Relaxed structures from a DFT study of these cases:
- Al in place of one W atom in the top plane of the W(110) surface
- Al in place of one W atom 2.2 Å below the W(110) surface
- Al in place of one W atom 4.4 Å below the W(110) surface

They can include metastable forms, forms that only their symmetry keeps from distorting, and reference structures, such as a clean host or a free molecule. Many lattices were held, and may come from another functional. Learned potentials proposed many of the starting structures, and made any amorphous part.

A slab (1 Al and 47 W atoms), relaxed in rev-vdW-DF2 with the first 16 atoms held:
48
Lattice="7.7703 0 0 -2.5901 7.3259 0 0 0 24.7" pbc="T T F"
W 0 0 5.5
W 2.59 0.916 5.5
W 5.18 1.831 5.5
W 0 2.747 5.5
W 2.59 3.663 5.5
W 5.18 4.579 5.5
W 0 5.494 5.5
W 2.59 6.41 5.5
W 3.885 0 7.743
W 6.475 0.916 7.743
W 1.295 1.831 7.743
W 3.885 2.747 7.743
W -1.295 3.663 7.743
W 1.295 4.579 7.743
W 3.885 5.494 7.743
W -1.295 6.41 7.743
W 0 0 9.992
W 2.59 0.916 9.986
W 5.178 1.833 9.986
W 0 2.747 9.994
W 2.592 3.661 9.986
W 5.18 4.578 9.986
W 0 5.494 9.992
W 2.59 6.41 9.994
W 3.886 0.004 12.227
W 6.476 0.915 12.23
W 1.298 1.833 12.227
W 3.885 2.747 12.238
W 6.472 3.661 12.227
W 1.294 4.579 12.23
W 3.884 5.491 12.227
W -1.295 6.41 12.215
W 7.766 0.003 14.461
W 2.571 0.888 14.495
W 5.182 1.83 14.478
W 0 2.747 14.483
W 2.588 3.664 14.478
W 5.199 4.606 14.495
W 0.004 5.491 14.461
W 2.59 6.41 14.483
W 3.915 0.039 16.63
W 1.322 1.873 16.63
W 3.885 2.747 16.634
W 6.448 3.621 16.63
W 3.855 5.455 16.63
W 6.519 0.885 16.65
W 1.251 4.609 16.65
Al -1.295 6.41 16.867

A slab (1 Al and 47 W atoms), relaxed in rev-vdW-DF2 with the first 16 atoms held:
48
Lattice="7.7703 0 0 -2.5901 7.3259 0 0 0 24.7" pbc="T T F"
W 0 0 5.5
W 2.59 0.916 5.5
W 5.18 1.831 5.5
W 0 2.747 5.5
W 2.59 3.663 5.5
W 5.18 4.579 5.5
W 0 5.494 5.5
W 2.59 6.41 5.5
W 3.885 0 7.743
W 6.475 0.916 7.743
W 1.295 1.831 7.743
W 3.885 2.747 7.743
W -1.295 3.663 7.743
W 1.295 4.579 7.743
W 3.885 5.494 7.743
W -1.295 6.41 7.743
W 0 0.002 9.986
W 2.59 0.916 10.001
W 5.18 1.829 9.986
W -0.001 2.747 9.992
W 2.588 3.662 9.986
W 5.18 4.579 9.983
W 0.002 5.495 9.986
W 2.591 6.41 9.992
W 3.881 0.003 12.215
W 6.475 0.916 12.222
W 1.3 1.828 12.215
W 3.895 2.761 12.244
W -1.288 3.658 12.209
W 1.295 4.579 12.222
W 3.878 5.5 12.209
W -1.304 6.397 12.244
W 0.006 0.025 14.474
W 2.59 0.916 14.473
W 5.175 1.807 14.474
W -0.019 2.76 14.478
W 2.569 3.649 14.474
Al 5.181 4.579 14.476
W 0.022 5.508 14.474
W 2.609 6.397 14.478
W 6.475 0.916 16.639
W 3.906 2.777 16.575
W 1.295 4.578 16.639
W -1.316 6.381 16.575
W 3.862 0.016 16.683
W 1.318 1.815 16.684
W -1.241 3.624 16.668
W 3.831 5.532 16.668

A slab (1 Al and 47 W atoms), relaxed in rev-vdW-DF2 with the first 16 atoms held:
48
Lattice="7.7703 0 0 -2.5901 7.3259 0 0 0 24.7" pbc="T T F"
W 0 0 5.5
W 2.59 0.916 5.5
W 5.18 1.831 5.5
W 0 2.747 5.5
W 2.59 3.663 5.5
W 5.18 4.579 5.5
W 0 5.494 5.5
W 2.59 6.41 5.5
W 3.885 0 7.743
W 6.475 0.916 7.743
W 1.295 1.831 7.743
W 3.885 2.747 7.743
W -1.295 3.663 7.743
W 1.295 4.579 7.743
W 3.885 5.494 7.743
W -1.295 6.41 7.743
W 7.754 0.012 9.965
W 2.575 0.895 10.012
W 5.174 1.836 9.976
W 0 2.747 9.99
W 2.597 3.658 9.976
W 5.195 4.6 10.012
W 0.017 5.483 9.965
W 2.59 6.41 9.99
W 3.903 0.013 12.217
W 6.49 0.905 12.219
W 1.302 1.852 12.217
W 3.885 2.747 12.217
W 6.469 3.642 12.217
W 1.281 4.589 12.219
W 3.868 5.481 12.217
Al -1.295 6.41 12.198
W 2.577 0.897 14.441
W 5.194 4.597 14.441
W 7.759 0.008 14.481
W 5.175 1.835 14.472
W 0 2.747 14.465
W 2.596 3.659 14.472
W 0.011 5.486 14.481
W 2.59 6.41 14.465
W 6.486 0.908 16.635
W 1.291 1.829 16.629
W 3.886 2.747 16.61
W -1.289 3.665 16.629
W 1.286 4.585 16.635
W 3.887 5.5 16.629
W -1.294 6.41 16.645
W 1.295 7.32 16.629
